Relaxed structures from a DFT study of a neutral Ge atom on Si's site in Cl-covered Si(110)

They can include metastable forms and reference structures, such as a clean host or a free molecule. Learned potentials proposed many of the starting structures, and made any amorphous part.

A slab (Cl12GeH12Si107), relaxed in r2SCAN+rVV10 with the first 24 atoms held:
132
Lattice="11.5311 0 0 0 10.8716 0 0 0 30" pbc="T T F"
H 0 0.499 6
H 3.844 0.499 6
H 7.687 0.499 6
H 1.922 3.578 6
H 5.766 3.578 6
H 9.609 3.578 6
H 0 5.934 6
H 3.844 5.934 6
H 7.687 5.934 6
H 1.922 9.014 6
H 5.766 9.014 6
H 9.609 9.014 6
Si 0 1.359 7.217
Si 3.844 1.359 7.217
Si 7.687 1.359 7.217
Si 1.922 2.718 7.217
Si 5.766 2.718 7.217
Si 9.609 2.718 7.217
Si 0 6.795 7.217
Si 3.844 6.795 7.217
Si 7.687 6.795 7.217
Si 1.922 8.154 7.217
Si 5.766 8.154 7.217
Si 9.609 8.154 7.217
Si 3.844 -0.001 9.129
Si 7.688 -0.001 9.129
Si 1.922 4.077 9.132
Si 5.766 4.077 9.132
Si 9.609 4.077 9.132
Si 0 5.435 9.129
Si 3.844 5.434 9.128
Si 7.687 5.434 9.128
Si 1.922 9.513 9.132
Si 5.766 9.513 9.132
Si 9.609 9.513 9.132
Si 0 10.87 9.129
Si 0 1.359 11.046
Si 3.844 1.359 11.047
Si 7.688 1.359 11.047
Si 0 6.795 11.046
Si 3.844 6.795 11.045
Si 7.687 6.795 11.045
Si 1.922 2.717 11.053
Si 5.766 2.717 11.052
Si 9.609 2.717 11.053
Si 1.922 8.153 11.053
Si 5.766 8.153 11.052
Si 9.609 8.153 11.053
Si 0 0 12.964
Si 3.844 -0.001 12.966
Si 7.688 -0.001 12.966
Si 1.922 4.076 12.977
Si 5.766 4.076 12.976
Si 9.609 4.076 12.977
Si 0 5.436 12.965
Si 3.844 5.436 12.963
Si 7.687 5.436 12.963
Si 1.922 9.511 12.977
Si 5.766 9.511 12.977
Si 9.609 9.511 12.977
Si 0 1.36 14.881
Si 3.844 1.358 14.885
Si 7.688 1.358 14.885
Si 1.923 2.718 14.903
Si 5.766 2.717 14.902
Si 9.609 2.718 14.903
Si 0 6.794 14.883
Si 3.844 6.794 14.88
Si 7.687 6.794 14.88
Si 1.922 8.153 14.903
Si 5.766 8.153 14.903
Si 9.609 8.153 14.903
Si 0 0 16.794
Si 3.844 -0.001 16.802
Si 7.688 -0.001 16.802
Si 1.922 4.074 16.833
Si 5.766 4.074 16.83
Si 9.609 4.074 16.833
Si 0 5.432 16.796
Si 3.844 5.434 16.794
Si 7.688 5.434 16.794
Si 1.921 9.513 16.832
Si 5.766 9.512 16.832
Si 9.611 9.513 16.832
Si 0 1.36 18.705
Si 3.843 1.362 18.712
Si 7.688 1.362 18.713
Si 0 6.794 18.704
Si 3.841 6.804 18.696
Si 7.69 6.804 18.696
Si 1.921 2.711 18.764
Si 5.766 2.713 18.763
Si 9.61 2.711 18.764
Si 1.918 8.149 18.761
Si 9.613 8.149 18.761
Si 5.766 8.151 18.762
Si 0 5.409 20.587
Si 3.836 5.423 20.576
Si 7.695 5.423 20.577
Si 0 10.847 20.589
Si 3.839 10.846 20.595
Si 7.692 10.846 20.595
Si 1.923 4.081 20.691
Si 5.766 4.116 20.665
Si 9.608 4.081 20.691
Si 1.92 9.514 20.693
Si 5.766 9.523 20.69
Si 9.612 9.514 20.693
Si 0 1.36 22.447
Si 0 6.791 22.446
Si 3.847 6.795 22.441
Si 7.685 6.794 22.442
Si 3.807 1.338 22.47
Si 7.724 1.338 22.47
Ge 5.766 2.641 22.557
Si 1.913 2.658 22.572
Si 9.619 2.657 22.573
Si 1.922 8.08 22.567
Si 5.766 8.088 22.557
Si 9.609 8.08 22.567
Cl 0 0.282 24.186
Cl 3.81 0.284 24.216
Cl 7.721 0.284 24.216
Cl 0 5.729 24.193
Cl 3.874 5.699 24.166
Cl 7.657 5.7 24.167
Cl 5.766 8.651 24.534
Cl 1.913 3.213 24.551
Cl 9.618 3.213 24.551
Cl 1.919 8.622 24.552
Cl 9.613 8.622 24.552
Cl 5.766 3.166 24.665

A slab (Cl12GeH12Si107), relaxed in r2SCAN+rVV10 with the first 24 atoms held:
132
Lattice="11.5311 0 0 0 10.8716 0 0 0 30" pbc="T T F"
H 0 0.499 6
H 3.844 0.499 6
H 7.687 0.499 6
H 1.922 3.578 6
H 5.766 3.578 6
H 9.609 3.578 6
H 0 5.934 6
H 3.844 5.934 6
H 7.687 5.934 6
H 1.922 9.014 6
H 5.766 9.014 6
H 9.609 9.014 6
Si 0 1.359 7.217
Si 3.844 1.359 7.217
Si 7.687 1.359 7.217
Si 1.922 2.718 7.217
Si 5.766 2.718 7.217
Si 9.609 2.718 7.217
Si 0 6.795 7.217
Si 3.844 6.795 7.217
Si 7.687 6.795 7.217
Si 1.922 8.154 7.217
Si 5.766 8.154 7.217
Si 9.609 8.154 7.217
Si 1.922 4.077 9.132
Si 5.766 4.077 9.131
Si 9.609 4.077 9.132
Si 0 5.435 9.129
Si 3.844 5.435 9.129
Si 7.687 5.435 9.129
Si 1.922 9.513 9.132
Si 5.766 9.513 9.132
Si 9.609 9.513 9.132
Si 0 10.87 9.129
Si 3.844 10.87 9.129
Si 7.687 10.87 9.129
Si 0 1.359 11.046
Si 3.844 1.359 11.046
Si 7.687 1.359 11.046
Si 0 6.795 11.046
Si 3.844 6.795 11.046
Si 7.687 6.795 11.046
Si 1.922 2.717 11.052
Si 5.766 2.717 11.051
Si 9.609 2.717 11.052
Si 1.922 8.153 11.053
Si 5.766 8.154 11.053
Si 9.609 8.153 11.053
Si 0 0 12.965
Si 3.844 0 12.965
Si 7.688 0 12.965
Si 1.922 4.076 12.976
Si 5.766 4.076 12.974
Si 9.609 4.076 12.976
Si 0 5.434 12.964
Si 3.844 5.436 12.965
Si 7.687 5.436 12.965
Si 1.922 9.512 12.977
Si 5.766 9.512 12.977
Si 9.609 9.512 12.977
Si 0 1.361 14.882
Si 3.844 1.359 14.883
Si 7.687 1.359 14.883
Si 1.922 2.719 14.903
Si 5.765 2.718 14.9
Si 9.609 2.719 14.903
Si 0 6.793 14.881
Si 3.844 6.794 14.883
Si 7.687 6.794 14.883
Si 1.921 8.152 14.903
Si 5.765 8.153 14.903
Si 9.61 8.153 14.903
Si 0 0.002 16.797
Si 1.921 4.076 16.832
Si 5.766 4.075 16.828
Si 9.61 4.076 16.832
Si 0 5.436 16.798
Si 3.843 5.435 16.798
Si 7.688 5.435 16.798
Si 1.919 9.512 16.831
Si 5.766 9.511 16.832
Si 9.612 9.512 16.831
Si 3.841 10.867 16.796
Si 7.69 10.867 16.796
Si 0 1.365 18.707
Si 3.84 1.359 18.704
Si 7.691 1.359 18.704
Si 5.766 2.698 18.743
Si 0 6.801 18.706
Si 3.841 6.804 18.703
Si 7.69 6.804 18.703
Si 1.923 2.715 18.763
Si 9.608 2.715 18.763
Si 1.92 8.154 18.764
Si 5.765 8.151 18.764
Si 9.611 8.154 18.764
Si 0 5.415 20.587
Si 3.821 5.434 20.591
Si 7.71 5.434 20.591
Si 0 10.854 20.592
Si 3.843 10.854 20.593
Si 7.687 10.854 20.593
Si 1.919 4.088 20.689
Ge 5.766 4.078 20.71
Si 9.612 4.088 20.69
Si 1.921 9.524 20.695
Si 5.765 9.526 20.688
Si 9.61 9.524 20.695
Si 0 6.798 22.446
Si 0 1.369 22.45
Si 3.836 1.356 22.463
Si 7.696 1.356 22.463
Si 3.841 6.809 22.452
Si 7.69 6.809 22.453
Si 5.766 2.626 22.613
Si 1.923 2.66 22.565
Si 9.609 2.66 22.565
Si 1.918 8.094 22.573
Si 5.766 8.097 22.56
Si 9.614 8.094 22.572
Cl 0 0.31 24.2
Cl 3.807 0.289 24.208
Cl 7.724 0.289 24.208
Cl -0.001 5.733 24.192
Cl 3.861 5.734 24.193
Cl 7.67 5.735 24.193
Cl 1.925 3.222 24.544
Cl 9.607 3.221 24.544
Cl 5.765 8.662 24.538
Cl 5.766 3.189 24.589
Cl 1.901 8.64 24.556
Cl 9.63 8.641 24.556

A slab (Cl12GeH12Si107), relaxed in r2SCAN+rVV10 with the first 24 atoms held:
132
Lattice="11.5311 0 0 0 10.8716 0 0 0 30" pbc="T T F"
H 0 0.499 6
H 3.844 0.499 6
H 7.687 0.499 6
H 1.922 3.578 6
H 5.766 3.578 6
H 9.609 3.578 6
H 0 5.934 6
H 3.844 5.934 6
H 7.687 5.934 6
H 1.922 9.014 6
H 5.766 9.014 6
H 9.609 9.014 6
Si 0 1.359 7.217
Si 3.844 1.359 7.217
Si 7.687 1.359 7.217
Si 1.922 2.718 7.217
Si 5.766 2.718 7.217
Si 9.609 2.718 7.217
Si 0 6.795 7.217
Si 3.844 6.795 7.217
Si 7.687 6.795 7.217
Si 1.922 8.154 7.217
Si 5.766 8.154 7.217
Si 9.609 8.154 7.217
Si 0 0 9.13
Si 3.844 -0.001 9.13
Si 7.687 -0.001 9.13
Si 1.922 4.078 9.13
Si 5.766 4.078 9.129
Si 9.609 4.078 9.13
Si 0 5.435 9.13
Si 3.844 5.436 9.13
Si 7.687 5.436 9.13
Si 1.922 9.513 9.13
Si 5.766 9.513 9.131
Si 9.609 9.513 9.13
Si 0 1.361 11.049
Si 3.844 1.359 11.049
Si 7.687 1.359 11.049
Si 1.922 2.718 11.049
Si 5.766 2.718 11.047
Si 9.609 2.718 11.049
Si 3.844 6.795 11.05
Si 7.687 6.795 11.05
Si 1.922 8.154 11.05
Si 9.609 8.154 11.05
Si 0 6.795 11.05
Si 5.766 8.154 11.05
Si 0 0.003 12.97
Si 3.843 0.001 12.972
Si 7.687 0.001 12.972
Si 1.922 4.076 12.971
Si 5.765 4.076 12.967
Si 9.609 4.076 12.971
Si 0 5.434 12.97
Si 3.844 5.436 12.971
Si 7.687 5.436 12.971
Si 1.921 9.514 12.971
Si 5.766 9.513 12.972
Si 9.61 9.514 12.971
Si 0 1.358 14.894
Si 3.843 1.359 14.895
Si 7.688 1.359 14.895
Si 1.921 2.718 14.894
Si 5.765 2.719 14.889
Si 9.61 2.718 14.894
Si 0 6.791 14.892
Si 3.841 6.799 14.891
Si 7.69 6.799 14.89
Si 1.918 8.153 14.891
Si 5.766 8.155 14.894
Si 9.613 8.154 14.891
Si 0 -0.001 16.816
Si 1.922 4.076 16.816
Si 5.765 4.096 16.793
Si 9.609 4.076 16.816
Si 0 5.435 16.817
Si 3.84 5.442 16.812
Si 7.691 5.442 16.811
Si 1.919 9.507 16.815
Si 5.766 9.512 16.817
Si 9.612 9.507 16.815
Si 3.839 10.866 16.813
Si 7.692 10.865 16.813
Si 3.817 1.343 18.736
Si 7.714 1.342 18.736
Si 0 1.362 18.736
Si 1.917 2.713 18.736
Ge 5.765 2.713 18.742
Si 9.614 2.713 18.736
Si 0 6.797 18.737
Si 3.844 6.799 18.735
Si 7.687 6.799 18.735
Si 1.921 8.148 18.738
Si 5.766 8.149 18.736
Si 9.61 8.148 18.738
Si 1.923 4.091 20.64
Si 9.608 4.091 20.64
Si 0 5.418 20.64
Si 3.84 5.427 20.644
Si 7.691 5.427 20.643
Si 1.918 9.522 20.647
Si 5.766 9.528 20.638
Si 9.613 9.522 20.647
Si 3.839 10.85 20.643
Si 0 10.855 20.64
Si 7.692 10.85 20.644
Si 5.765 4.112 20.677
Si 0 1.391 22.501
Si 3.844 1.39 22.502
Si 7.687 1.391 22.502
Si 1.922 2.684 22.502
Si 5.765 2.688 22.524
Si 9.609 2.685 22.502
Si 0 6.818 22.508
Si 3.841 6.832 22.505
Si 7.69 6.832 22.504
Si 1.917 8.119 22.513
Si 5.766 8.124 22.502
Si 9.614 8.119 22.513
Cl 0 0.59 24.385
Cl 3.834 0.58 24.382
Cl 7.697 0.581 24.382
Cl 1.925 3.48 24.389
Cl 5.765 3.455 24.423
Cl 9.606 3.48 24.388
Cl 0.001 6.016 24.391
Cl 3.855 6.018 24.383
Cl 7.676 6.017 24.382
Cl 1.912 8.91 24.401
Cl 5.766 8.918 24.39
Cl 9.618 8.91 24.402

A slab (Cl12GeH12Si107), relaxed in r2SCAN+rVV10 with the first 24 atoms held:
132
Lattice="11.5311 0 0 0 10.8716 0 0 0 30" pbc="T T F"
H 0 0.499 6
H 3.844 0.499 6
H 7.687 0.499 6
H 1.922 3.578 6
H 5.766 3.578 6
H 9.609 3.578 6
H 0 5.934 6
H 3.844 5.934 6
H 7.687 5.934 6
H 1.922 9.014 6
H 5.766 9.014 6
H 9.609 9.014 6
Si 0 1.359 7.217
Si 3.844 1.359 7.217
Si 7.687 1.359 7.217
Si 1.922 2.718 7.217
Si 5.766 2.718 7.217
Si 9.609 2.718 7.217
Si 0 6.795 7.217
Si 3.844 6.795 7.217
Si 7.687 6.795 7.217
Si 1.922 8.154 7.217
Si 5.766 8.154 7.217
Si 9.609 8.154 7.217
Si 0 0 9.131
Si 3.843 -0.001 9.13
Si 7.688 -0.001 9.131
Si 1.922 4.078 9.13
Si 5.766 4.078 9.128
Si 9.609 4.078 9.13
Si 0 5.434 9.13
Si 3.844 5.436 9.13
Si 7.687 5.436 9.131
Si 1.922 9.513 9.13
Si 5.766 9.513 9.131
Si 9.609 9.513 9.131
Si 0 1.362 11.049
Si 3.843 1.36 11.05
Si 7.688 1.359 11.05
Si 1.922 2.719 11.05
Si 5.766 2.718 11.046
Si 9.609 2.719 11.05
Si 0 6.793 11.049
Si 1.921 8.153 11.049
Si 9.61 8.153 11.049
Si 3.844 6.795 11.051
Si 7.687 6.795 11.05
Si 5.766 8.153 11.05
Si 0 0.005 12.97
Si 1.921 4.078 12.972
Si 5.765 4.077 12.966
Si 9.61 4.078 12.972
Si 0 5.438 12.973
Si 3.843 5.437 12.973
Si 7.688 5.437 12.973
Si 1.918 9.514 12.968
Si 5.766 9.512 12.972
Si 9.613 9.514 12.969
Si 3.841 10.869 12.969
Si 7.69 10.869 12.969
Si 0 1.361 14.895
Si 3.84 1.354 14.891
Si 7.691 1.354 14.891
Si 1.922 2.72 14.895
Si 5.765 2.699 14.87
Si 9.609 2.72 14.895
Si 0 6.796 14.895
Si 3.839 6.802 14.892
Si 7.692 6.802 14.891
Si 1.919 8.16 14.893
Si 5.766 8.155 14.895
Si 9.612 8.16 14.893
Si 0 0.003 16.818
Si 3.844 0.002 16.818
Si 7.687 0.001 16.818
Si 1.917 4.078 16.818
Ge 5.765 4.078 16.82
Si 9.614 4.078 16.818
Si 0 5.438 16.818
Si 3.817 5.457 16.818
Si 7.714 5.457 16.817
Si 1.921 9.515 16.819
Si 5.766 9.514 16.817
Si 9.61 9.515 16.819
Si 0 1.365 18.737
Si 3.84 1.358 18.743
Si 7.691 1.358 18.743
Si 1.922 2.715 18.738
Si 9.609 2.715 18.738
Si 0 6.801 18.738
Si 3.839 6.806 18.74
Si 7.692 6.806 18.74
Si 1.919 8.155 18.742
Si 5.766 8.151 18.736
Si 9.612 8.155 18.742
Si 5.765 2.695 18.77
Si 1.922 4.093 20.642
Si 9.609 4.093 20.642
Si 0 5.421 20.64
Si 3.843 5.421 20.639
Si 7.688 5.421 20.639
Si 1.918 9.529 20.648
Si 5.766 9.529 20.64
Si 9.613 9.529 20.649
Si 0 10.861 20.644
Si 3.841 10.854 20.646
Si 7.69 10.854 20.646
Si 5.765 4.092 20.657
Si 0 1.395 22.505
Si 3.844 1.391 22.507
Si 7.687 1.391 22.507
Si 1.923 2.687 22.506
Si 5.765 2.687 22.521
Si 9.608 2.687 22.506
Si 0 6.823 22.506
Si 3.844 6.828 22.501
Si 7.687 6.827 22.5
Si 1.92 8.119 22.508
Si 5.766 8.122 22.501
Si 9.611 8.119 22.508
Cl 0 0.588 24.387
Cl 3.836 0.586 24.39
Cl 7.695 0.587 24.39
Cl 1.925 3.482 24.393
Cl 5.765 3.467 24.415
Cl 9.607 3.483 24.393
Cl 0.001 6.021 24.39
Cl 3.852 6.021 24.383
Cl 7.679 6.021 24.382
Cl 1.92 8.912 24.396
Cl 5.766 8.92 24.386
Cl 9.611 8.911 24.397

A slab (Cl12GeH12Si107), relaxed in r2SCAN+rVV10 with the first 24 atoms held:
132
Lattice="11.5311 0 0 0 10.8716 0 0 0 30" pbc="T T F"
H 0 0.499 6
H 3.844 0.499 6
H 7.687 0.499 6
H 1.922 3.578 6
H 5.766 3.578 6
H 9.609 3.578 6
H 0 5.934 6
H 3.844 5.934 6
H 7.687 5.934 6
H 1.922 9.014 6
H 5.766 9.014 6
H 9.609 9.014 6
Si 0 1.359 7.217
Si 3.844 1.359 7.217
Si 7.687 1.359 7.217
Si 1.922 2.718 7.217
Si 5.766 2.718 7.217
Si 9.609 2.718 7.217
Si 0 6.795 7.217
Si 3.844 6.795 7.217
Si 7.687 6.795 7.217
Si 1.922 8.154 7.217
Si 5.766 8.154 7.217
Si 9.609 8.154 7.217
Si 0 0.003 9.131
Si 1.921 4.078 9.131
Si 5.766 4.078 9.127
Si 9.61 4.078 9.131
Si 0 5.436 9.132
Si 3.843 5.436 9.132
Si 7.688 5.436 9.132
Si 1.919 9.514 9.129
Si 5.766 9.513 9.131
Si 9.612 9.514 9.129
Si 3.841 10.868 9.129
Si 7.69 10.868 9.129
Si 3.84 1.354 11.048
Si 7.691 1.354 11.048
Si 5.766 2.7 11.027
Si 3.839 6.802 11.048
Si 7.692 6.802 11.048
Si 1.919 8.159 11.05
Si 9.612 8.159 11.05
Si 0 1.361 11.052
Si 1.922 2.72 11.051
Si 9.609 2.72 11.051
Si 0 6.796 11.052
Si 5.766 8.155 11.052
Si 0 0.003 12.975
Si 3.844 0.001 12.975
Si 7.687 0.001 12.975
Si 1.918 4.078 12.975
Ge 5.765 4.078 12.977
Si 9.614 4.078 12.975
Si 0 5.438 12.975
Si 3.817 5.457 12.975
Si 7.714 5.457 12.975
Si 1.921 9.514 12.975
Si 5.765 9.513 12.974
Si 9.61 9.515 12.975
Si 0 1.361 14.898
Si 3.84 1.354 14.903
Si 7.691 1.354 14.903
Si 1.922 2.72 14.898
Si 5.765 2.699 14.927
Si 9.609 2.72 14.898
Si 0 6.796 14.898
Si 3.839 6.802 14.902
Si 7.692 6.802 14.901
Si 1.919 8.16 14.901
Si 5.766 8.155 14.897
Si 9.612 8.16 14.901
Si 0 0.005 16.823
Si 1.922 4.078 16.821
Si 5.765 4.077 16.83
Si 9.61 4.078 16.821
Si 0 5.437 16.82
Si 3.843 5.436 16.82
Si 7.688 5.436 16.819
Si 1.918 9.514 16.825
Si 5.766 9.512 16.82
Si 9.613 9.514 16.825
Si 3.841 10.868 16.824
Si 7.69 10.868 16.824
Si 0 1.366 18.741
Si 3.844 1.364 18.741
Si 7.687 1.364 18.741
Si 1.922 2.715 18.74
Si 5.765 2.714 18.748
Si 9.609 2.715 18.74
Si 0 6.797 18.741
Si 3.844 6.799 18.739
Si 7.687 6.799 18.739
Si 1.921 8.148 18.741
Si 5.766 8.149 18.739
Si 9.61 8.148 18.742
Si 1.923 4.092 20.644
Si 9.609 4.092 20.644
Si 0 5.419 20.644
Si 3.844 5.421 20.643
Si 7.687 5.421 20.643
Si 1.922 9.528 20.644
Si 5.766 9.529 20.642
Si 9.609 9.528 20.645
Si 0 10.857 20.643
Si 3.843 10.856 20.643
Si 7.688 10.857 20.644
Si 5.765 4.093 20.65
Si 0 1.391 22.506
Si 3.844 1.39 22.507
Si 7.687 1.391 22.507
Si 1.922 2.685 22.506
Si 5.765 2.686 22.512
Si 9.609 2.686 22.506
Si 0 6.826 22.506
Si 3.844 6.828 22.505
Si 7.687 6.828 22.505
Si 1.921 8.122 22.507
Si 5.766 8.122 22.505
Si 9.61 8.121 22.507
Cl -0.001 0.592 24.391
Cl 3.841 0.59 24.391
Cl 7.69 0.59 24.391
Cl 1.923 3.483 24.392
Cl 5.765 3.478 24.4
Cl 9.609 3.484 24.392
Cl 0.001 6.026 24.39
Cl 3.846 6.027 24.389
Cl 7.684 6.026 24.388
Cl 1.92 8.918 24.393
Cl 5.766 8.92 24.39
Cl 9.61 8.917 24.394
